Relaxed surfaces of Sr2Ru3O8 (C2/m)

Miller indices refer to the conventional cell with roughly a = 11.5 Å, b = 6.4 Å, c = 5.3 Å, beta = 110.6°. A slab's termination, or an adsorbate's site, needn't be the most stable one. Unless it was free, the lattice is the bulk crystal's, which may come from another functional.

A (113) slab (64 O, 24 Ru and 16 Sr atoms, net moment 6 μB), relaxed in r2SCAN+rVV10 with the first 40 atoms held:
104
Lattice="6.5714 0 0 1.033 18.222 0 0 0 27.9539" pbc="T T F"
Ru 7.312 16.822 11.697
O 5.986 0.667 11.833
O 4.642 6.767 11.997
O 4.028 11.354 12.158
O 2.61 17.499 12.369
Ru 1.287 1.354 12.461
Sr 2.753 13.62 12.498
O 3.1 2.046 12.811
O 0.979 3.258 12.824
O 6.396 9.825 12.845
Ru 5.845 11.752 12.847
O 5.358 13.673 12.802
Ru 2.778 3.955 13.183
Sr 2.357 9.899 13.164
O 2.485 6.023 13.319
O 1.14 12.122 13.483
O 7.098 16.71 13.644
O 4.647 4.633 13.855
Ru 4.357 6.71 13.947
Sr 4.79 0.753 13.984
O 0.823 0.807 14.288
O 6.17 7.402 14.297
O 4.049 8.613 14.31
O 2.894 15.18 14.331
Ru 2.344 17.108 14.333
Ru 5.848 9.311 14.669
Sr 5.427 15.255 14.65
O 5.555 11.378 14.805
O 4.21 17.478 14.969
O 2.564 3.843 15.13
O 1.146 9.988 15.341
Ru 0.856 12.066 15.433
Sr 1.288 6.109 15.47
O 4.931 2.314 15.817
Ru 4.381 4.241 15.819
O 3.893 6.162 15.774
O 2.668 12.757 15.783
O 7.119 13.969 15.796
Sr 0.893 2.388 16.136
Ru 2.346 14.666 16.155
O 2.151 13.352 7.946
O 1.866 4.776 8.181
O 4.604 11.904 8.23
Sr 1.154 15.511 8.35
O 3.587 15.527 8.425
Ru 3.898 13.7 8.595
Sr 7.095 11.835 8.66
O 1.334 8.009 8.851
O 5.94 14.15 9.054
O 4.349 0.661 9.18
Ru 1.872 6.166 9.187
Sr 3.163 2.824 9.522
O 3.588 6.985 9.477
Ru 2.911 8.925 9.725
O 2.408 10.795 9.817
Ru 5.992 1.122 9.928
O 5.625 2.924 9.852
O 4.641 9.738 9.869
O 1.153 17.361 9.865
Ru 4.201 11.652 10.123
Sr 3.773 17.347 10.153
O 1.469 1.465 10.534
O 3.911 13.688 10.498
O 0.836 6.081 10.777
O 6.059 12.166 10.851
Sr 6.232 8.281 10.958
Ru 5.832 14.242 10.984
O 1.094 14.925 11.221
Ru 2.832 6.399 11.342
O 3.303 4.414 11.362
O 2.239 8.332 11.373
O 5.503 16.13 11.362
Sr 5.828 4.469 11.691
O 2.084 16.765 16.308
O 6.256 4.582 16.377
O 5.483 9.151 16.587
O 4.242 15.363 16.766
Sr 4.314 11.468 16.979
Ru 3.962 17.449 16.982
O 2.618 1.137 17.207
O 6.87 11.557 17.243
O 1.239 7.576 17.312
Ru 0.709 9.54 17.282
O 4.741 0.015 17.398
Ru 4.342 1.939 17.564
O 3.797 3.911 17.8
Sr 3.852 7.634 17.825
O 2.705 9.836 17.944
O 2.189 14.554 18.083
Ru 5.768 4.448 18.231
O 6.095 2.522 18.27
Sr 1.001 16.875 18.472
Ru 4.24 14.908 18.66
O 3.543 16.89 18.72
O 4.568 13.096 18.767
O 0.919 5.043 18.883
Ru 0.5 6.893 18.948
O 5.319 6.144 19.14
O 6.425 8.923 19.055
Sr 7.038 13.161 19.06
O 5.939 15.348 19.304
Ru 1.543 9.729 19.454
O 1.978 7.869 19.806
O 1.522 11.118 20.46

A (31-2) slab (80 O, 30 Ru and 20 Sr atoms), relaxed in r2SCAN+rVV10 with the first 46 atoms held:
130
Lattice="11.1241 0 0 -1.3835 13.9574 0 0 0 27.2757" pbc="T T F"
Sr 10.499 0.826 11.581
Sr 9.807 7.805 11.581
O 4.067 3.024 11.663
O 3.375 10.003 11.663
Ru 6.634 0.057 11.999
Ru 5.943 7.036 11.999
O 8.505 4.108 12.284
O 7.813 11.086 12.284
Sr 2.072 6.285 12.385
Sr 1.38 13.263 12.385
O 1.696 1.482 12.608
Ru 10.446 4.164 12.561
O 1.005 8.46 12.608
Ru 9.754 11.142 12.561
O 8.512 0.041 12.699
O 7.82 7.02 12.699
O 1.358 3.989 13.042
O 0.666 10.967 13.042
O 5.768 5.446 13.223
O 5.077 12.424 13.223
O 10.468 2.499 13.601
O 9.776 9.478 13.601
O 6.181 1.049 13.682
Ru 7.807 5.304 13.674
O 5.489 8.027 13.682
Ru 7.115 12.283 13.674
Sr 5.064 3.177 13.873
Sr 4.372 10.156 13.873
O 9.757 5.375 13.955
O 9.065 12.354 13.955
Ru 1.2 2.408 14.291
Ru 0.508 9.387 14.291
O 3.07 6.458 14.576
O 2.378 13.437 14.576
Sr 8.453 1.657 14.677
Sr 7.762 8.635 14.677
O 7.386 3.832 14.901
Ru 5.011 6.514 14.853
O 6.694 10.811 14.901
Ru 4.32 13.493 14.853
O 3.077 2.392 14.992
O 2.386 9.371 14.992
O 7.048 6.339 15.334
O 6.356 13.318 15.334
O 1.026 0.818 15.515
O 0.334 7.797 15.515
O 7.425 5.876 8.371
O 6.734 12.855 8.371
O 9.926 4.565 8.536
O 9.235 11.543 8.536
Ru 9.236 6.396 8.775
Ru 8.544 13.375 8.775
O 5.686 0.508 8.964
O 4.994 7.487 8.964
O -0.042 6.745 9.118
O -0.734 13.724 9.118
O 5.399 3.243 9.183
O 4.707 10.222 9.183
O 9.073 1.153 9.292
O 8.382 8.132 9.292
Sr 4.138 5.263 9.399
Sr 3.446 12.241 9.399
Ru 7.426 0.2 9.682
Ru 6.735 7.179 9.682
Sr 7.791 3.702 9.83
Ru 0.09 4.931 9.843
Sr 7.099 10.68 9.83
Ru -0.601 11.91 9.843
O 2.875 1.861 9.996
O 2.183 8.84 9.996
Ru 4.825 1.871 10.242
Ru 4.133 8.85 10.242
O 2 4.707 10.327
O 1.308 11.686 10.327
O 6.244 5.636 10.677
O 5.552 12.614 10.677
O 6.8 1.732 10.923
O 0.116 3.091 10.879
O 6.108 8.711 10.923
O -0.576 10.07 10.879
Ru 2.117 2.941 11.346
Ru 1.425 9.919 11.346
O 4.749 0.15 11.35
O 4.058 7.129 11.35
O -0.157 5.742 11.566
O -0.849 12.72 11.566
Ru 3.057 0.68 15.922
O 4.972 4.828 15.858
Ru 2.365 7.659 15.922
O 4.281 11.807 15.858
O 0.721 3.351 15.991
O 0.029 10.33 15.991
Sr -0.399 5.491 16.166
Sr -1.09 12.47 16.166
O 4.981 0.718 16.263
O 4.289 7.696 16.263
Ru 6.832 4.783 16.634
Ru 6.14 11.762 16.634
Sr 3.011 3.981 16.894
Sr 2.319 10.959 16.894
O 9.498 1.552 16.978
O 8.806 8.531 16.978
Ru 0.299 1.823 17.214
O 1.955 6.12 17.163
Ru -0.392 8.801 17.214
O 1.263 13.099 17.163
O 8.727 4.718 17.357
O 8.036 11.697 17.357
O 2.357 1.748 17.65
O 6.734 3.092 17.584
O 1.665 8.726 17.65
O 6.042 10.071 17.584
Ru 8.699 2.886 18.147
O 6.395 5.928 18.055
Ru 8.007 9.865 18.147
O 5.703 12.907 18.055
O 0.432 0.151 18.316
O -0.259 7.13 18.316
Sr 5.884 0.998 18.472
O 10.635 3.032 18.496
Sr 5.192 7.976 18.472
O 9.943 10.011 18.496
Ru 2.374 0.13 18.811
Ru 1.682 7.109 18.811
Sr 8.564 6.641 18.876
Sr 7.873 13.619 18.876
O 8.108 1.654 19.405
O 7.416 8.633 19.405
O 3.778 0.437 19.814
O 3.086 7.416 19.814

A (22-1) slab (64 O, 24 Ru and 16 Sr atoms), relaxed in r2SCAN+rVV10 with the first 52 atoms held:
104
Lattice="10.4581 0 0 -0.3689 13.1326 0 0 0 24.5852" pbc="T T F"
O 10.267 0.541 10.334
Sr 0.063 3.082 10.291
O 7.118 5.195 10.299
O 10.082 7.107 10.334
Sr -0.122 9.648 10.291
O 6.933 11.761 10.299
O 2.271 1.933 10.418
O 2.086 8.499 10.418
O 4.808 3.603 10.702
O 4.623 10.169 10.702
Ru 1.586 0.044 11.028
Ru 4.192 1.719 11.006
Ru 6.751 3.372 10.953
Ru 1.402 6.61 11.028
Ru 4.008 8.286 11.006
Ru 6.567 9.938 10.953
O 3.334 6.451 11.333
O 3.149 13.017 11.333
O 6.109 1.48 11.577
O 5.924 8.047 11.577
Sr 8.292 0.346 11.703
O 8.526 2.958 11.68
O 1.026 4.801 11.686
Sr 8.107 6.913 11.703
O 8.341 9.524 11.68
O 0.841 11.367 11.686
O 1.017 0.351 12.89
O 3.982 2.263 12.925
Sr 4.236 4.804 12.882
O 0.833 6.917 12.89
O 3.797 8.83 12.925
Sr 4.051 11.371 12.882
O 6.444 3.655 13.01
O 6.26 10.222 13.01
O 8.981 5.325 13.294
O 8.797 11.891 13.294
Ru 0.466 5.094 13.544
Ru 0.282 11.66 13.544
Ru 5.759 1.766 13.619
Ru 8.365 3.442 13.597
Ru 5.575 8.333 13.619
Ru 8.181 10.008 13.597
O 7.691 1.607 13.924
O 7.507 8.173 13.924
O 10.282 3.203 14.168
O 10.098 9.769 14.168
Sr 2.007 2.069 14.294
O 2.241 4.68 14.271
O 5.199 6.523 14.277
Sr 1.822 8.635 14.294
O 2.056 11.247 14.271
O 5.014 13.09 14.277
O 3.159 3.25 7.619
O 2.975 9.817 7.618
Sr 6.425 1.371 7.737
O 5.987 5.483 7.721
Sr 6.241 7.938 7.737
O 5.803 12.049 7.721
O 8.544 0.217 7.869
O 0.737 1.681 7.925
O 8.359 6.783 7.869
O 0.552 8.247 7.925
Ru 2.579 1.802 8.427
Ru 2.395 8.368 8.427
Ru 10.407 0.03 8.475
Ru 7.619 5.015 8.472
Ru 10.223 6.596 8.475
Ru 7.434 11.581 8.472
O 9.567 4.803 8.731
O 9.382 11.369 8.731
Sr 3.921 5.178 9.011
O 1.709 6.282 9.046
Sr 3.737 11.745 9.011
O 1.524 12.849 9.046
O 4.366 1.167 9.084
O 7.26 3.111 9.079
O 4.182 7.734 9.084
O 7.075 9.677 9.079
O 5.267 2.044 15.496
O 8.177 4.011 15.486
O 5.083 8.611 15.496
O 7.992 10.577 15.486
Sr 8.65 0.015 15.599
O 0.239 5.431 15.563
Sr 8.466 6.582 15.599
O 0.054 11.997 15.563
O 2.964 0.4 15.896
O 2.78 6.966 15.896
Ru 4.93 0.139 16.113
Ru 10.036 3.431 16.142
Ru 2.22 5.122 16.122
Ru 4.745 6.705 16.113
Ru 9.851 9.997 16.142
Ru 2.035 11.689 16.122
O 1.447 3.442 16.601
O 1.263 10.008 16.601
O 4.057 4.921 16.724
O 3.873 11.487 16.724
Sr 6.198 3.755 16.827
O 6.393 6.244 16.844
Sr 6.014 10.321 16.827
O 6.208 12.81 16.844
O 9.315 2.024 16.958
O 9.13 8.591 16.958

A (31-3) slab (64 O, 24 Ru and 16 Sr atoms, net moment 6 μB), relaxed in r2SCAN+rVV10 with the first 44 atoms held:
104
Lattice="10.8291 0 0 -5.134 9.8686 0 0 0 29.4872" pbc="T T F"
O 7.183 0.015 11.974
Ru 0.844 3.605 12.096
Sr 8.612 1.962 12.276
O -0.176 5.273 12.353
O 5.259 6.697 12.406
O 2.048 7.231 12.695
O -3.289 8.655 12.697
Sr 3.9 2.104 12.797
Ru 0.842 0.453 12.953
O 5.259 4.069 13.12
O 7.451 5.525 13.289
Ru 1.124 8.843 13.386
O -0.049 2.285 13.462
O 2.047 3.757 13.639
Ru 6.537 7.347 13.761
Sr 3.476 5.704 13.941
O 5.517 9.014 14.018
O 5.257 0.57 14.071
O 2.046 1.104 14.36
O 7.538 2.528 14.362
Sr -1.236 5.845 14.462
Ru 6.535 4.195 14.618
O 0.123 7.811 14.785
O 2.315 9.266 14.955
Ru 1.122 2.716 15.051
O 5.644 6.027 15.127
O -3.089 7.498 15.304
Ru 6.535 1.22 15.426
Sr -1.66 9.445 15.606
O 5.515 2.887 15.683
O 0.121 4.312 15.736
O 7.739 4.845 16.025
O 2.402 6.27 16.028
Sr 4.457 9.587 16.127
Ru 1.399 7.936 16.283
O 0.121 1.684 16.45
O 2.313 3.139 16.62
Ru 6.815 6.457 16.716
O 0.508 9.768 16.792
O 7.737 1.371 16.969
Ru 1.399 4.961 17.091
Sr -1.662 3.318 17.271
O 0.379 6.628 17.348
O 5.814 8.053 17.401
O 1.202 6.187 7.419
Sr 3.392 0.821 8.227
O 4.507 2.841 8.218
O 6.7 4.336 8.583
O 1.518 2.417 8.694
Sr 2.821 4.512 8.826
Ru 0.684 7.126 8.751
O 4.437 6.687 8.888
O -0.28 8.86 8.96
O 6.871 1.229 9.337
O -3.594 9.622 9.359
Sr -1.93 4.293 9.549
Ru 5.855 5.821 9.459
Ru 5.767 2.798 9.582
O -0.633 6.297 9.836
O 1.928 8.079 9.841
Ru 0.767 1.34 9.991
O 4.771 4.426 10.412
Ru 0.869 9.733 10.385
O 7.443 6.096 10.526
O 4.734 1.345 10.557
O -0.393 2.956 10.747
Sr -2.179 8.17 10.674
O 1.811 4.896 10.981
O 7.064 3.364 11.066
Sr 3.934 8.252 11.132
Ru 0.834 6.571 11.258
O 10.485 0.288 11.421
O 1.768 1.812 11.604
Ru 6.226 5.039 11.727
O -0.001 8.382 11.763
O 2.624 8.562 17.65
O 2.452 0.158 17.679
Sr 4.43 3.532 17.695
Ru 1.398 1.753 17.98
O 5.738 5.513 18.054
O -2.699 6.873 18.203
Ru 6.825 0.376 18.359
O 0.377 3.475 18.451
O 2.893 5.333 18.462
Ru -3.608 8.674 18.821
O 5.803 2.029 18.968
O 0.514 0.438 19.069
Sr 4.104 7.313 19.1
O 2.565 2.65 19.314
Ru 1.567 4.476 19.517
Ru 6.977 5.662 19.517
Sr -0.664 7.097 19.49
O 8.202 1.25 19.616
O 8.318 4.249 19.656
O 0.521 9.225 19.766
O 6.288 7.317 20.082
O -2.284 8.833 20.121
Ru 7.028 2.89 20.18
Sr 3.975 1.009 20.449
Ru 2.155 9.761 20.604
O 6.045 4.44 20.7
O 0.993 5.586 20.723
O 3.056 8.464 21.254
O 6.488 1.465 21.427

A (11-2) slab (80 O, 30 Ru and 20 Sr atoms), relaxed in r2SCAN+rVV10 with the first 44 atoms held:
130
Lattice="11.394 0 0 1.3465 13.0686 0 0 0 26.967" pbc="T T F"
O 11.036 6.29 11.445
O 11.709 12.824 11.445
O 1.519 3.619 11.612
O 2.192 10.153 11.612
Sr 2.043 6.111 11.804
Sr 2.716 12.645 11.804
O 5.93 6.021 11.907
O 6.603 12.556 11.907
O 3.875 2.529 12.075
Ru 4.996 4.296 12.097
O 4.548 9.063 12.075
Ru 5.669 10.83 12.097
O 8.738 5.192 12.48
O 9.411 11.727 12.48
Ru 8.999 0.387 12.739
Ru 9.672 6.921 12.739
O 9.881 2.171 12.977
O 10.554 8.706 12.977
Ru 2.265 2.992 13.326
Ru 2.938 9.526 13.326
O 3.406 4.753 13.389
O 4.079 11.288 13.389
O 1.323 1.282 13.513
O 1.996 7.816 13.513
Sr 5.223 1.189 13.641
Sr 5.896 7.723 13.641
O 5.728 3.755 13.835
O 6.401 10.289 13.835
O 7.605 1.083 14.002
O 8.278 7.617 14.002
Sr 8.129 3.576 14.194
Sr 8.802 10.11 14.194
O 0.622 3.486 14.297
O 1.295 10.02 14.297
Ru 11.082 1.76 14.487
O 10.634 6.528 14.465
Ru 11.755 8.295 14.487
O 11.308 13.062 14.465
O 3.43 2.657 14.87
O 4.103 9.191 14.87
Ru 4.364 4.386 15.129
Ru 5.037 10.92 15.129
O 5.246 6.17 15.367
O 5.919 12.704 15.367
O 7.433 4.095 7.545
O 8.106 10.629 7.545
O 8.287 0.462 8.24
O 8.961 6.996 8.24
Ru 7.956 5.373 8.556
Ru 8.629 11.907 8.556
Sr 4.235 6.403 8.845
Sr 4.908 12.938 8.845
O 1.488 3.194 9.032
O 0.69 6.308 9.045
O 2.161 9.728 9.032
O 1.363 12.842 9.045
Ru 0.386 1.633 9.185
O 4.276 2.278 9.175
O 6.539 6.408 9.229
Ru 1.06 8.168 9.185
O 4.949 8.813 9.175
O 7.212 12.943 9.229
Sr 6.772 2.227 9.327
O 9.988 2.325 9.35
Sr 7.445 8.761 9.327
O 10.662 8.859 9.35
Ru 9.674 0.362 9.655
O 9.399 5.114 9.75
Ru 10.347 6.896 9.655
O 10.072 11.648 9.75
O 2.079 1.131 10.129
O 2.752 7.665 10.129
Ru 2.93 2.914 10.286
Ru 3.603 9.448 10.286
O 3.819 4.707 10.518
O 4.492 11.241 10.518
Ru 7.585 5.566 10.904
Ru 8.258 12.1 10.904
O 8.057 0.777 10.962
O 8.73 7.311 10.962
O 6.607 3.782 11.146
O 7.28 10.317 11.146
Sr 10.561 3.745 11.324
Sr 11.235 10.279 11.324
Ru 8.346 0.46 15.729
Ru 9.019 6.994 15.729
O 9.497 2.229 15.805
O 10.17 8.763 15.805
Sr 0.574 5.241 15.97
O 8.137 5.265 15.95
Sr 1.247 11.775 15.97
O 8.81 11.8 15.95
O 0.437 1.275 16.196
O 2.946 5.163 16.209
O 1.11 7.809 16.196
O 3.619 11.698 16.209
Sr 2.859 1.069 16.619
Sr 3.532 7.603 16.619
O 6.735 0.88 16.793
O 5.449 3.862 16.773
O 7.408 7.414 16.793
O 6.123 10.396 16.773
Ru 6.451 5.665 16.955
Ru 7.125 12.199 16.955
O 9.581 0.126 17.277
O 10.254 6.66 17.277
Ru 10.464 1.88 17.56
Ru 11.137 8.415 17.56
O 11.274 3.717 17.715
O 11.947 10.251 17.715
Ru 3.714 4.458 17.843
Ru 4.387 10.992 17.843
O 4.722 6.036 18.062
O 5.395 12.57 18.062
Sr 6.567 2.564 18.421
Sr 7.241 9.098 18.421
O 9.04 2.503 18.613
O 3.521 2.688 18.584
Ru 1.556 3.198 18.61
O 7.165 4.977 18.555
O 9.713 9.037 18.613
O 4.194 9.222 18.584
Ru 2.23 9.732 18.61
O 7.839 11.512 18.555
Sr 9.464 4.93 18.721
Sr 10.137 11.464 18.721
O 0.475 1.599 18.853
O 2.136 4.984 18.85
O 1.148 8.133 18.853
O 2.81 11.518 18.85
